Relaxed structures from a DFT study of an O vacancy holding one H in amorphous In-Ga-Zn oxide (In:Ga:Zn = 1:1:2)

They can include metastable forms and reference structures, such as a clean host or a free molecule. Learned potentials proposed many of the starting structures, and made any amorphous part.

A periodic cell (Ga18In18O90Zn36), relaxed in r2SCAN:
162
Lattice="12.8108 0 0 0 12.8108 0 0 0 12.8108" pbc="T T T"
O 10.576 0.15 0.061
Zn 0.264 4.334 0.145
O 6.705 5.258 0.198
O 11.947 5.933 0.316
Ga 3.332 3.16 0.525
Zn 7.213 7.147 0.48
Ga 8.866 12.285 0.501
O 2.549 1.531 0.619
O 2.087 4.547 0.662
O 8.706 10.424 0.659
In 4.183 11.053 0.747
Zn 1.786 8.471 0.752
O 3.616 9.071 0.827
O 12.041 2.68 0.934
O 5.107 0.29 1.059
Ga 10.49 3.545 1.511
O 4.37 6.081 1.501
Ga 11.384 9.846 1.454
O 0.658 12.57 1.581
O 7.285 3.035 1.752
In 11.576 0.599 1.916
Zn 4.759 8.027 1.894
Ga 2.634 5.641 2.047
O 6.734 8.053 2.045
O 10.671 8.239 2.035
O 8.153 0.045 2.121
O 4.352 3.288 2.083
In 5.975 4.629 2.085
Zn 11.505 6.469 2.125
O 0.403 9.446 2.057
Zn 3.502 0.804 2.189
O 1.731 7.209 2.22
Zn 7.697 9.796 2.191
Ga 6.356 12.629 2.328
O 10.182 5.084 2.402
O 6.03 10.828 2.454
O 10.965 11.336 2.453
O 3.296 11.595 2.576
O 10.171 2.17 2.694
In 1.315 11.111 2.966
In 8.169 1.939 3.208
O 7.09 5.623 3.522
Ga 0.661 8.112 3.543
O 2.33 4.63 3.569
Zn 4.628 10.581 3.738
O 12.607 6.322 3.809
Zn 3.701 3.285 3.924
Zn 9.064 5.178 3.931
Zn 10.118 8.311 3.881
O 4.776 8.542 3.904
O 11.897 0.591 4.046
O 6.22 0.737 3.998
O 3.011 1.466 3.977
O 8.382 9.189 4.022
Zn 10.443 11.932 4.231
In 6.793 7.652 4.265
Ga 0.756 4.862 4.41
O 1.943 9.253 4.39
O 12.626 3.261 4.611
O 9.125 0.593 4.681
In 0.983 1.236 4.699
Zn 10.705 1.977 4.74
O 8.44 3.469 4.828
O 12.035 8.583 4.751
O 1.303 11.989 4.812
O 9.729 6.681 4.952
Zn 4.434 0.644 5.142
Ga 3.396 8.343 5.115
Zn 6.795 4.426 5.213
O 4.934 3.79 5.314
Ga 7.474 0.28 5.426
O 4.281 11.52 5.379
O 2.941 6.666 5.499
O 10.243 10.581 5.575
Ga 8.42 9.968 5.846
Zn 4.467 5.634 5.934
O 7.285 11.407 5.938
O 6.312 6.203 5.954
In 11.541 6.589 5.967
O 6.8 8.894 6.086
O 0.6 5.349 6.247
Ga 11.721 9.691 6.219
In 2.338 10.921 6.227
O 7.062 1.576 6.618
O 1.135 1.849 6.638
Zn 5.564 10.485 6.555
O 10.597 2.216 6.739
O 3.708 9.33 6.692
Zn 8.669 2.67 6.769
In 12.452 3.404 6.769
O 4.208 1.225 6.996
O 0.361 10.423 7.039
Zn 4.403 3.168 7.199
Zn 2.084 6.187 7.226
Zn 6.81 7.449 7.338
O 11.192 8.233 7.277
O 11.136 5.187 7.546
O 3.653 4.93 7.638
O 8.839 9.8 7.753
Zn 2.407 1.118 7.866
O 8.088 3.981 8.1
O 2.317 11.873 8.24
In 5.98 0.773 8.293
Zn 9.37 5.36 8.275
O 5.702 11.357 8.322
Zn 11.162 1.402 8.517
O 8.469 7.095 8.495
Ga 9.832 8.436 8.491
Zn 3.857 8.65 8.513
O 2.316 7.468 8.634
Ga 0.495 11.39 8.611
O 12.469 2.973 8.772
O 5.499 7.592 8.768
O 7.896 0.25 8.945
O 5.435 2.812 8.879
O 11.937 12.527 8.982
Zn 4.446 5.901 9.086
In 7.802 11.024 9.062
Zn 4.05 11.673 9.449
Ga 6.866 3.78 9.466
O 2.523 1.933 9.578
In 12.095 4.872 9.597
O 6.154 5.359 10.123
Zn 0.85 2.26 10.24
O 10.081 5.141 10.214
O 0.064 6.644 10.197
In 7.179 7.227 10.217
O 10.476 8.532 10.186
O 3.904 9.793 10.154
O 0.35 10.456 10.208
O 4.927 0.421 10.277
O 10.377 1.671 10.355
Zn 4.181 2.285 10.416
Ga 1.845 7.028 10.382
O 7.293 9.409 10.389
Zn 8.712 0.664 10.605
O 9.482 11.363 10.613
Zn 9.549 3.351 10.706
O 3.322 6.023 10.732
O 7.668 2.917 10.863
Zn 12.318 8.645 10.868
Zn 2.114 10.149 11.099
In 11.531 11.829 11.053
O 12.672 3.599 11.243
Ga 5.498 9.418 11.161
O 0.217 0.607 11.509
O 1.423 8.382 11.65
In 9.28 9.513 11.666
O 5.762 7.681 11.826
Zn 5.912 0.051 11.905
O 4.445 3.48 11.928
Zn 11.566 1.943 11.957
In 4.859 5.608 12.019
O 8.648 7.362 11.984
O 7.743 0.418 12.213
In 10.152 5.937 12.168
O 5.673 10.9 12.155
O 2.548 11.589 12.278
O 11.403 9.932 12.394
Zn 7.577 3.391 12.716
O 9.594 3.912 12.703
Ga 1.482 0.179 12.779

A periodic cell (Ga18HIn18O89Zn36, charge +1), relaxed in r2SCAN:
162
Lattice="12.8108 0 0 0 12.8108 0 0 0 12.8108" pbc="T T T"
O 10.609 0.155 0.107
Zn 0.27 4.382 0.108
O 6.66 5.28 0.22
O 11.934 5.944 0.322
Ga 3.308 3.157 0.518
Zn 7.199 7.158 0.468
O 2.531 1.521 0.639
O 2.075 4.549 0.665
Zn 1.785 8.46 0.738
O 8.638 10.304 0.674
In 4.205 11.063 0.709
O 12.038 2.721 0.924
O 3.592 9.099 0.887
O 5.162 0.292 0.974
Ga 9.366 11.944 1.037
Ga 10.47 3.579 1.512
O 4.333 6.073 1.528
Ga 11.436 9.787 1.453
O 0.645 12.5 1.569
O 7.285 3.073 1.76
O 8.144 0.17 1.905
In 11.708 0.768 1.904
Zn 4.728 8.014 1.92
O 4.341 3.239 2.08
In 5.936 4.63 2.108
Ga 2.595 5.64 2.061
Zn 11.524 6.443 2.148
O 6.694 7.984 2.066
O 10.708 8.222 2.075
O 0.398 9.488 2.095
Zn 3.586 0.854 2.17
O 1.667 7.201 2.199
Zn 7.649 9.689 2.219
O 10.704 11.343 2.312
Ga 6.395 12.62 2.253
O 10.158 5.103 2.416
O 6.073 10.831 2.439
O 3.382 11.645 2.558
O 10.194 2.199 2.71
In 1.437 11.098 2.97
In 8.172 1.961 3.193
O 2.315 4.617 3.575
O 7.07 5.594 3.551
Ga 0.659 8.102 3.562
Zn 4.683 10.59 3.736
O 12.606 6.288 3.84
O 6.258 0.719 3.934
Zn 3.689 3.28 3.929
Zn 10.118 8.274 3.907
O 4.786 8.549 3.924
O 11.909 0.54 4.013
O 3.023 1.453 3.978
Zn 9.051 5.166 3.955
O 8.37 9.135 4.03
Zn 10.474 11.934 4.229
In 6.775 7.61 4.301
Ga 0.745 4.818 4.431
O 1.962 9.252 4.366
O 9.116 0.557 4.602
O 12.628 3.201 4.619
In 1.004 1.214 4.723
Zn 10.705 1.95 4.737
O 8.434 3.45 4.845
O 12.053 8.556 4.766
O 1.329 11.975 4.813
O 9.726 6.658 4.983
Zn 4.436 0.631 5.14
Ga 3.4 8.344 5.126
Zn 6.779 4.398 5.225
O 4.919 3.774 5.323
Ga 7.476 0.252 5.385
O 4.297 11.51 5.377
O 2.929 6.667 5.501
O 10.26 10.543 5.516
Ga 8.425 9.942 5.834
Zn 4.448 5.619 5.94
O 7.3 11.387 5.925
O 6.299 6.176 5.984
In 11.548 6.557 5.98
O 6.802 8.878 6.106
Ga 11.729 9.671 6.224
O 0.595 5.29 6.269
In 2.349 10.922 6.251
O 7.081 1.52 6.61
Zn 5.57 10.47 6.557
O 1.127 1.816 6.663
O 10.58 2.159 6.731
O 3.705 9.327 6.703
Zn 8.66 2.648 6.78
In 12.432 3.35 6.792
O 4.215 1.21 6.996
O 0.355 10.433 7.039
Zn 4.385 3.155 7.212
Zn 2.071 6.168 7.229
O 11.2 8.214 7.281
Zn 6.793 7.433 7.356
O 11.122 5.154 7.55
O 3.639 4.917 7.646
O 8.875 9.809 7.735
Zn 2.421 1.1 7.878
O 8.111 3.917 8.162
In 5.993 0.765 8.296
Zn 9.351 5.341 8.276
O 5.711 11.352 8.315
O 2.311 11.863 8.256
O 8.467 7.083 8.496
Ga 9.831 8.42 8.482
Zn 3.836 8.625 8.519
Zn 11.074 1.367 8.559
O 2.28 7.465 8.628
Ga 0.479 11.389 8.617
O 12.392 2.917 8.798
O 5.484 7.577 8.785
O 5.431 2.796 8.882
O 7.883 0.253 9.048
In 7.803 11.022 9.023
O 11.91 12.512 8.999
Zn 4.442 5.878 9.091
Ga 6.856 3.745 9.505
Zn 4.054 11.668 9.452
O 2.522 1.933 9.58
In 12.071 4.854 9.584
O 6.149 5.339 10.138
O 3.903 9.788 10.149
Zn 0.841 2.243 10.222
O 10.059 5.099 10.214
O 0.036 6.624 10.21
In 7.173 7.204 10.218
O 10.468 8.547 10.181
O 0.336 10.457 10.219
O 4.934 0.41 10.28
O 10.291 1.589 10.432
Zn 4.181 2.268 10.426
Ga 1.82 7.017 10.375
O 7.306 9.398 10.357
Zn 9.501 3.308 10.694
O 3.306 6.029 10.728
O 9.455 11.39 10.664
Zn 8.641 0.52 10.795
O 7.625 2.881 10.931
Zn 12.309 8.647 10.851
Ga 5.512 9.416 11.122
Zn 2.11 10.141 11.084
In 11.525 11.844 11.063
O 12.671 3.599 11.234
O 0.211 0.617 11.526
O 1.407 8.379 11.646
In 9.248 9.506 11.644
O 5.754 7.691 11.823
Zn 6.002 0.029 11.855
Zn 11.564 1.981 11.928
O 4.417 3.485 11.926
In 4.828 5.612 12.024
O 8.636 7.35 11.974
H 7.596 0.412 12.097
In 10.158 5.94 12.143
O 5.701 10.903 12.118
O 2.555 11.58 12.263
O 11.371 9.943 12.409
Zn 7.572 3.501 12.737
O 9.592 3.925 12.701
Ga 1.49 0.161 12.777

A periodic cell (Ga18HIn18O89Zn36, charge +1), relaxed in HSE06:
162
Lattice="12.8108 0 0 0 12.8108 0 0 0 12.8108" pbc="T T T"
O 10.614 0.147 0.118
Zn 0.256 4.38 0.103
O 6.647 5.28 0.223
O 11.896 5.929 0.309
Ga 3.3 3.162 0.525
Zn 7.185 7.161 0.454
O 2.537 1.519 0.635
O 2.057 4.538 0.683
Zn 1.802 8.466 0.738
O 8.652 10.3 0.673
In 4.196 11.07 0.706
O 12.024 2.715 0.926
O 3.604 9.111 0.884
O 5.16 0.28 0.991
Ga 9.369 11.942 1.042
Ga 10.463 3.573 1.509
O 4.325 6.068 1.519
Ga 11.439 9.79 1.46
O 0.645 12.517 1.586
O 7.272 3.073 1.776
O 8.144 0.168 1.905
In 11.704 0.772 1.905
Zn 4.72 8.006 1.92
O 4.335 3.264 2.079
In 5.932 4.635 2.101
Ga 2.59 5.64 2.059
Zn 11.51 6.439 2.139
O 6.687 7.984 2.06
O 10.726 8.231 2.096
O 0.399 9.5 2.109
Zn 3.572 0.845 2.171
O 1.68 7.21 2.195
Zn 7.643 9.684 2.217
O 10.705 11.342 2.314
Ga 6.399 12.619 2.263
O 10.151 5.093 2.411
O 6.081 10.837 2.454
O 3.366 11.636 2.548
O 10.187 2.196 2.705
In 1.429 11.104 2.973
In 8.175 1.959 3.188
O 7.057 5.604 3.538
O 2.309 4.633 3.58
Ga 0.661 8.1 3.559
Zn 4.668 10.585 3.722
O 12.617 6.29 3.811
O 6.273 0.724 3.937
Zn 3.673 3.284 3.923
Zn 10.125 8.26 3.924
O 4.778 8.546 3.927
O 11.918 0.549 4.006
O 3.014 1.454 3.981
Zn 9.047 5.167 3.951
O 8.365 9.106 4.035
Zn 10.474 11.938 4.233
In 6.758 7.618 4.293
Ga 0.734 4.825 4.424
O 1.96 9.25 4.362
O 9.121 0.566 4.6
O 12.636 3.206 4.628
In 1 1.21 4.731
Zn 10.71 1.95 4.736
O 8.419 3.45 4.838
O 12.072 8.526 4.797
O 1.333 11.977 4.81
O 9.759 6.635 4.988
Zn 4.425 0.626 5.148
Ga 3.393 8.351 5.128
Zn 6.765 4.41 5.198
O 4.914 3.774 5.317
Ga 7.485 0.256 5.383
O 4.283 11.504 5.367
O 2.943 6.676 5.511
O 10.261 10.521 5.501
Ga 8.418 9.938 5.824
Zn 4.452 5.615 5.945
O 7.304 11.384 5.888
O 6.299 6.192 5.962
In 11.553 6.561 6.002
O 6.797 8.884 6.1
Ga 11.727 9.661 6.228
In 2.339 10.922 6.246
O 0.581 5.304 6.259
Zn 5.572 10.484 6.539
O 7.108 1.497 6.633
O 1.126 1.822 6.655
O 10.592 2.175 6.73
O 3.683 9.338 6.701
Zn 8.662 2.665 6.775
In 12.438 3.357 6.788
O 4.228 1.21 7.003
O 0.345 10.44 7.033
Zn 4.408 3.156 7.21
Zn 2.082 6.159 7.221
Zn 6.794 7.436 7.346
O 11.189 8.218 7.29
O 3.652 4.917 7.648
O 11.134 5.166 7.569
O 8.865 9.813 7.731
Zn 2.426 1.103 7.872
O 8.12 3.924 8.174
O 2.302 11.863 8.239
In 6.006 0.768 8.307
Zn 9.358 5.351 8.294
O 5.719 11.358 8.298
O 8.464 7.094 8.508
Ga 9.822 8.432 8.488
Zn 3.837 8.631 8.514
Zn 11.097 1.375 8.562
O 2.304 7.443 8.638
Ga 0.477 11.387 8.611
O 12.409 2.938 8.788
O 5.488 7.582 8.778
O 5.448 2.795 8.881
In 7.789 11.006 9.018
O 11.923 12.515 9.008
O 7.868 0.218 9.072
Zn 4.429 5.893 9.101
Zn 4.066 11.67 9.43
Ga 6.857 3.758 9.507
O 2.524 1.937 9.573
In 12.068 4.85 9.594
O 6.152 5.351 10.136
O 3.909 9.799 10.145
Zn 0.847 2.248 10.217
O 10.069 5.09 10.226
O 0.055 6.608 10.201
In 7.16 7.218 10.212
O 10.465 8.559 10.181
O 0.338 10.455 10.21
O 4.94 0.409 10.272
O 10.298 1.6 10.429
Zn 4.183 2.268 10.417
Ga 1.828 7.012 10.379
O 7.304 9.408 10.362
Zn 9.482 3.302 10.697
O 3.31 6.03 10.748
O 9.486 11.378 10.668
Zn 8.681 0.485 10.793
Zn 12.313 8.638 10.841
O 7.61 2.9 10.935
Ga 5.509 9.421 11.127
Zn 2.111 10.141 11.083
In 11.543 11.829 11.064
O 12.672 3.59 11.229
O 0.211 0.6 11.536
O 1.413 8.376 11.641
In 9.262 9.509 11.648
O 5.753 7.694 11.808
Zn 6 0.024 11.855
Zn 11.574 1.969 11.928
O 4.396 3.49 11.927
In 4.835 5.599 12.017
O 8.636 7.348 11.967
H 7.606 0.413 12.096
In 10.126 5.92 12.146
O 5.686 10.902 12.125
O 2.539 11.572 12.282
O 11.377 9.943 12.418
Zn 7.564 3.494 12.749
O 9.578 3.918 12.708
Ga 1.486 0.16 12.791

A periodic cell (Ga18In18O90Zn36), relaxed in HSE06:
162
Lattice="12.8108 0 0 0 12.8108 0 0 0 12.8108" pbc="T T T"
O 10.583 0.139 0.068
Zn 0.248 4.335 0.137
O 6.688 5.264 0.205
O 11.907 5.92 0.303
Ga 3.321 3.167 0.529
Zn 7.198 7.157 0.464
Ga 8.874 12.28 0.511
O 2.553 1.53 0.617
O 2.067 4.538 0.679
O 8.704 10.419 0.652
In 4.174 11.065 0.742
Zn 1.798 8.48 0.753
O 3.621 9.09 0.836
O 12.028 2.677 0.932
O 5.109 0.28 1.07
Ga 10.485 3.541 1.508
O 4.359 6.078 1.493
Ga 11.392 9.852 1.463
O 0.657 12.579 1.594
O 7.272 3.043 1.772
In 11.575 0.599 1.916
Zn 4.747 8.02 1.896
Ga 2.626 5.642 2.045
O 6.723 8.049 2.042
O 8.146 0.059 2.113
O 4.344 3.31 2.082
In 5.967 4.636 2.081
Zn 11.492 6.465 2.116
O 10.691 8.252 2.058
O 0.407 9.462 2.074
Zn 3.496 0.803 2.19
O 1.739 7.217 2.214
Zn 7.687 9.787 2.188
Ga 6.357 12.629 2.337
O 10.178 5.072 2.402
O 10.962 11.346 2.448
O 6.038 10.835 2.467
O 3.289 11.595 2.566
O 10.168 2.164 2.687
In 1.318 11.12 2.967
In 8.175 1.942 3.203
O 7.077 5.633 3.511
Ga 0.664 8.111 3.542
O 2.322 4.648 3.575
Zn 4.615 10.577 3.723
O 12.617 6.325 3.781
Zn 3.683 3.291 3.918
Zn 9.061 5.18 3.929
Zn 10.127 8.298 3.899
O 4.769 8.54 3.91
O 11.91 0.598 4.039
O 6.231 0.738 4.003
O 3.004 1.468 3.982
O 8.376 9.159 4.026
Zn 10.45 11.935 4.234
In 6.775 7.659 4.26
Ga 0.743 4.869 4.403
O 1.944 9.251 4.388
O 12.632 3.265 4.622
O 9.128 0.6 4.673
In 0.983 1.23 4.711
Zn 10.712 1.974 4.738
O 8.426 3.47 4.822
O 12.055 8.553 4.783
O 1.31 11.989 4.808
O 9.761 6.659 4.96
Zn 4.43 0.638 5.149
Ga 3.39 8.349 5.12
Zn 6.781 4.438 5.185
O 4.929 3.791 5.309
Ga 7.484 0.283 5.424
O 4.268 11.513 5.369
O 2.956 6.675 5.509
O 10.245 10.556 5.557
Ga 8.414 9.963 5.834
Zn 4.472 5.63 5.942
O 6.314 6.218 5.935
O 7.294 11.407 5.91
In 11.547 6.592 5.99
O 6.794 8.901 6.08
O 0.585 5.361 6.238
Ga 11.72 9.68 6.224
In 2.329 10.919 6.223
Zn 5.566 10.5 6.537
O 7.089 1.554 6.638
O 1.135 1.854 6.632
O 10.608 2.228 6.737
O 3.686 9.34 6.692
Zn 8.672 2.688 6.765
In 12.456 3.41 6.767
O 4.224 1.223 7.003
O 0.351 10.434 7.033
Zn 4.426 3.168 7.198
Zn 2.093 6.176 7.218
Zn 6.809 7.453 7.33
O 11.185 8.236 7.289
O 3.664 4.929 7.641
O 11.146 5.197 7.564
O 8.835 9.8 7.745
Zn 2.415 1.121 7.86
O 8.099 3.984 8.118
O 2.31 11.873 8.224
In 5.996 0.777 8.304
Zn 9.375 5.369 8.294
O 5.709 11.364 8.305
Zn 11.179 1.41 8.519
O 8.466 7.105 8.508
Ga 9.826 8.445 8.497
Zn 3.854 8.653 8.509
O 2.334 7.444 8.644
Ga 0.494 11.391 8.605
O 12.483 2.99 8.762
O 5.5 7.597 8.762
O 5.451 2.811 8.878
O 7.886 0.215 8.967
In 7.789 11.006 9.045
O 11.952 12.533 8.992
Zn 4.43 5.915 9.096
Zn 4.061 11.678 9.428
Ga 6.865 3.792 9.472
O 2.526 1.933 9.573
In 12.089 4.866 9.607
O 6.155 5.373 10.123
O 3.908 9.805 10.148
Zn 0.857 2.263 10.232
O 10.089 5.124 10.225
O 0.077 6.625 10.192
In 7.165 7.241 10.21
O 10.473 8.542 10.188
O 0.351 10.455 10.2
O 4.939 0.419 10.271
O 10.38 1.678 10.353
Zn 4.187 2.282 10.409
Ga 1.848 7.022 10.388
O 7.29 9.419 10.387
Zn 8.768 0.592 10.604
O 9.517 11.349 10.602
Zn 9.52 3.337 10.71
O 3.324 6.028 10.753
O 7.645 2.941 10.878
Zn 12.32 8.638 10.862
Zn 2.115 10.148 11.097
In 11.552 11.815 11.055
O 12.674 3.59 11.236
Ga 5.495 9.424 11.158
O 0.218 0.591 11.52
O 1.426 8.38 11.646
In 9.293 9.519 11.667
O 5.759 7.688 11.811
Zn 5.931 0.038 11.901
O 4.42 3.488 11.928
Zn 11.574 1.932 11.955
In 4.862 5.599 12.014
O 8.647 7.361 11.977
O 7.764 0.39 12.199
In 10.121 5.918 12.164
O 5.655 10.897 12.158
O 2.532 11.582 12.293
O 11.407 9.933 12.403
Zn 7.57 3.399 12.732
O 9.581 3.909 12.71
Ga 1.479 0.179 12.793

A periodic cell (Ga18HIn18O89Zn36, charge -1), relaxed in r2SCAN:
162
Lattice="12.8108 0 0 0 12.8108 0 0 0 12.8108" pbc="T T T"
O 10.573 0.095 0.047
Zn 0.237 4.33 0.153
O 6.688 5.202 0.214
O 11.871 5.888 0.262
Ga 3.314 3.175 0.55
Zn 7.206 7.107 0.486
O 2.556 1.528 0.64
Ga 8.959 12.101 0.554
O 2.047 4.538 0.722
Zn 1.803 8.491 0.747
In 4.194 11.109 0.694
O 3.631 9.122 0.819
O 8.858 10.239 0.766
O 11.953 2.683 0.878
O 5.133 0.316 1.076
Ga 10.358 3.501 1.432
O 4.367 6.086 1.53
Ga 11.358 9.83 1.458
O 0.654 12.581 1.594
In 11.571 0.626 1.892
O 7.309 3.114 1.882
Zn 4.743 8.038 1.884
O 8.138 0.123 1.98
O 4.356 3.297 2.097
Ga 2.636 5.638 2.084
Zn 11.474 6.409 2.084
O 6.713 8.012 2.052
O 10.723 8.213 2.083
O 0.4 9.455 2.062
Zn 3.524 0.828 2.21
In 5.979 4.669 2.165
O 1.765 7.229 2.22
Zn 7.708 9.717 2.23
O 10.063 5.082 2.267
Ga 6.382 12.617 2.332
O 10.919 11.355 2.416
O 6.081 10.818 2.453
O 3.329 11.61 2.554
O 10.158 2.157 2.678
In 1.351 11.103 2.953
In 8.162 1.939 3.258
Ga 0.654 8.095 3.529
O 2.359 4.621 3.614
O 7.095 5.638 3.608
O 12.614 6.272 3.744
Zn 4.644 10.588 3.719
Zn 9.034 5.145 3.876
Zn 10.126 8.25 3.902
O 4.761 8.563 3.903
O 11.906 0.592 4.034
O 6.266 0.706 4.014
O 3.044 1.47 4.003
Zn 3.764 3.284 3.962
O 8.391 9.135 4.052
Zn 10.495 11.912 4.233
In 6.757 7.648 4.296
Ga 0.758 4.842 4.417
O 1.937 9.263 4.376
O 9.146 0.547 4.648
O 12.623 3.241 4.622
In 0.995 1.236 4.698
Zn 10.702 1.98 4.727
O 8.497 3.448 4.815
O 12.065 8.512 4.786
O 1.326 11.992 4.797
O 9.759 6.609 4.934
Ga 3.384 8.355 5.12
Zn 4.466 0.641 5.175
O 5.013 3.786 5.343
O 4.3 11.515 5.374
Ga 7.521 0.256 5.455
Zn 6.926 4.501 5.538
O 2.898 6.682 5.487
O 10.272 10.539 5.555
Zn 4.409 5.6 5.877
Ga 8.443 9.943 5.862
O 7.322 11.388 5.949
O 6.196 6.305 5.955
In 11.542 6.538 5.983
O 6.809 8.914 6.114
Ga 11.737 9.647 6.232
In 2.344 10.932 6.232
O 0.591 5.329 6.254
O 1.16 1.843 6.636
Zn 5.581 10.494 6.569
O 7.158 1.517 6.687
Zn 8.708 2.707 6.737
O 3.698 9.336 6.701
O 10.591 2.174 6.753
In 12.447 3.361 6.793
O 4.268 1.232 7.021
O 0.353 10.44 7.037
Zn 4.49 3.181 7.226
Zn 2.081 6.185 7.232
O 11.199 8.194 7.286
Zn 6.79 7.462 7.364
O 7.795 4.278 7.548
O 11.104 5.126 7.536
O 3.649 4.927 7.627
O 8.886 9.79 7.763
Zn 2.456 1.144 7.869
Zn 9.302 5.312 8.218
O 2.311 11.895 8.231
O 5.736 11.347 8.334
In 6.031 0.779 8.364
O 8.455 7.093 8.503
Ga 9.841 8.396 8.505
Zn 3.858 8.644 8.528
Zn 11.063 1.407 8.602
O 2.303 7.484 8.624
Ga 0.487 11.415 8.607
O 12.428 2.92 8.794
O 5.491 7.599 8.799
O 5.549 2.853 8.894
O 11.93 12.55 9.01
O 7.897 0.215 9.121
Zn 4.482 5.861 9.073
In 7.845 10.999 9.088
Ga 7.068 3.818 9.346
O 2.554 2.052 9.533
Zn 4.071 11.667 9.45
In 12.053 4.837 9.611
O 6.159 5.332 10.111
O 4.863 0.442 10.239
Zn 0.873 2.246 10.232
O 10.049 5.086 10.151
O 0.081 6.61 10.171
In 7.161 7.209 10.232
O 10.503 8.457 10.194
O 3.916 9.801 10.171
O 0.359 10.454 10.194
O 10.218 1.72 10.41
Zn 4.233 2.349 10.38
Ga 1.853 7.007 10.367
O 7.316 9.396 10.421
Zn 9.088 3.311 10.516
O 9.547 11.268 10.594
O 3.342 6.029 10.72
Zn 8.608 0.611 10.86
Zn 12.336 8.603 10.872
Zn 2.117 10.146 11.088
In 11.553 11.81 11.065
O 12.714 3.6 11.237
Ga 5.529 9.466 11.185
O 0.198 0.642 11.516
O 1.435 8.369 11.644
O 7.187 1.736 11.705
In 9.324 9.438 11.668
Zn 5.901 0.304 11.927
Zn 11.492 2.034 11.867
O 4.391 3.499 11.938
O 5.76 7.71 11.857
In 4.874 5.592 12.006
O 8.632 7.312 11.985
In 10.065 5.801 12.117
O 5.681 11.036 12.084
H 7.916 12.315 12.161
O 2.512 11.598 12.279
O 11.441 9.897 12.397
O 9.455 3.785 12.59
Ga 1.461 0.203 12.786
Zn 7.443 3.254 12.778

A periodic cell (Ga18HIn18O89Zn36, charge -1), relaxed in HSE06:
162
Lattice="12.8108 0 0 0 12.8108 0 0 0 12.8108" pbc="T T T"
O 10.579 0.081 0.049
Zn 0.225 4.333 0.143
O 6.67 5.202 0.221
O 11.836 5.876 0.249
Zn 7.187 7.111 0.473
O 2.555 1.529 0.64
Ga 3.304 3.179 0.557
Ga 8.966 12.091 0.556
O 2.031 4.53 0.739
Zn 1.82 8.496 0.747
In 4.185 11.114 0.692
O 3.643 9.134 0.822
O 8.853 10.232 0.762
O 11.944 2.679 0.873
O 5.127 0.303 1.089
Ga 10.36 3.499 1.427
O 4.36 6.081 1.533
Ga 11.368 9.834 1.464
O 0.65 12.587 1.602
In 11.568 0.621 1.888
O 7.292 3.116 1.901
Zn 4.733 8.029 1.892
O 8.133 0.127 1.967
O 4.349 3.318 2.098
Ga 2.631 5.638 2.087
Zn 11.463 6.407 2.075
O 6.706 8.008 2.052
O 10.744 8.223 2.102
O 0.406 9.467 2.077
Zn 3.511 0.821 2.211
In 5.973 4.676 2.164
O 1.783 7.24 2.218
Zn 7.702 9.707 2.234
O 10.068 5.067 2.274
Ga 6.385 12.615 2.335
O 10.92 11.359 2.414
O 6.089 10.823 2.468
O 3.318 11.604 2.547
O 10.155 2.148 2.663
In 1.349 11.111 2.954
In 8.168 1.935 3.247
Ga 0.659 8.093 3.527
O 2.348 4.635 3.62
O 7.087 5.645 3.602
O 12.632 6.278 3.708
Zn 4.636 10.586 3.711
Zn 9.03 5.144 3.873
Zn 10.136 8.234 3.917
O 4.758 8.562 3.913
O 11.918 0.6 4.023
O 6.278 0.709 4.011
O 3.033 1.471 4.007
Zn 3.745 3.29 3.958
O 8.389 9.103 4.059
Zn 10.498 11.914 4.234
In 6.746 7.65 4.294
Ga 0.742 4.85 4.41
O 1.937 9.26 4.377
O 9.149 0.554 4.639
O 12.623 3.248 4.632
In 0.992 1.229 4.708
Zn 10.709 1.98 4.72
O 8.486 3.44 4.803
O 12.085 8.482 4.816
O 1.33 11.991 4.794
O 9.794 6.585 4.938
Ga 3.38 8.362 5.126
Zn 4.459 0.635 5.179
O 5.007 3.788 5.34
Ga 7.528 0.256 5.444
O 4.287 11.51 5.369
Zn 6.92 4.502 5.523
O 2.917 6.689 5.499
O 10.274 10.518 5.54
Zn 4.421 5.601 5.89
O 6.207 6.313 5.943
Ga 8.438 9.938 5.856
O 7.324 11.382 5.899
In 11.543 6.544 6.013
O 6.806 8.917 6.112
O 0.575 5.343 6.244
Ga 11.735 9.637 6.235
In 2.334 10.93 6.229
O 1.153 1.848 6.629
Zn 5.588 10.509 6.558
O 7.18 1.488 6.702
O 10.6 2.186 6.748
Zn 8.707 2.711 6.723
O 3.677 9.347 6.702
In 12.446 3.367 6.788
O 4.279 1.232 7.024
O 0.342 10.447 7.033
Zn 4.507 3.181 7.225
Zn 2.091 6.176 7.225
O 11.185 8.2 7.298
Zn 6.789 7.466 7.36
O 7.805 4.282 7.544
O 3.658 4.927 7.632
O 11.112 5.135 7.552
O 8.878 9.801 7.763
Zn 2.46 1.144 7.857
Zn 9.303 5.321 8.23
O 2.299 11.895 8.214
O 5.753 11.358 8.321
In 6.045 0.782 8.372
O 8.452 7.105 8.517
Ga 9.83 8.411 8.514
Zn 3.854 8.649 8.526
Zn 11.078 1.413 8.601
O 2.32 7.464 8.636
Ga 0.483 11.415 8.603
O 12.436 2.939 8.783
O 5.49 7.603 8.794
O 5.564 2.85 8.891
O 11.936 12.551 9.015
O 7.889 0.196 9.142
Zn 4.468 5.876 9.085
In 7.852 10.995 9.101
Ga 7.072 3.829 9.341
Zn 4.089 11.671 9.43
O 2.554 2.054 9.52
In 12.053 4.837 9.617
O 6.159 5.345 10.11
O 4.869 0.444 10.231
Zn 0.878 2.25 10.22
O 10.065 5.089 10.159
O 0.097 6.594 10.169
In 7.146 7.221 10.227
O 10.499 8.46 10.198
O 3.92 9.814 10.167
O 0.356 10.458 10.19
O 10.225 1.726 10.408
Zn 4.232 2.35 10.368
Ga 1.859 7.004 10.375
O 7.31 9.402 10.421
Zn 9.098 3.318 10.521
O 9.564 11.243 10.592
O 3.345 6.033 10.742
Zn 8.614 0.626 10.862
Zn 12.338 8.602 10.868
Zn 2.115 10.15 11.087
In 11.553 11.804 11.06
O 12.719 3.596 11.227
Ga 5.526 9.471 11.187
O 0.199 0.628 11.52
O 1.439 8.369 11.641
O 7.192 1.723 11.725
In 9.335 9.436 11.675
O 5.757 7.714 11.844
Zn 5.897 0.299 11.928
Zn 11.509 2.023 11.862
O 4.367 3.502 11.937
In 4.882 5.575 11.997
O 8.628 7.31 11.98
In 10.041 5.795 12.112
O 5.666 11.034 12.091
H 7.929 12.292 12.153
O 2.501 11.594 12.294
O 11.441 9.897 12.405
O 9.441 3.795 12.6
Ga 1.457 0.201 12.795
Zn 7.443 3.239 12.8
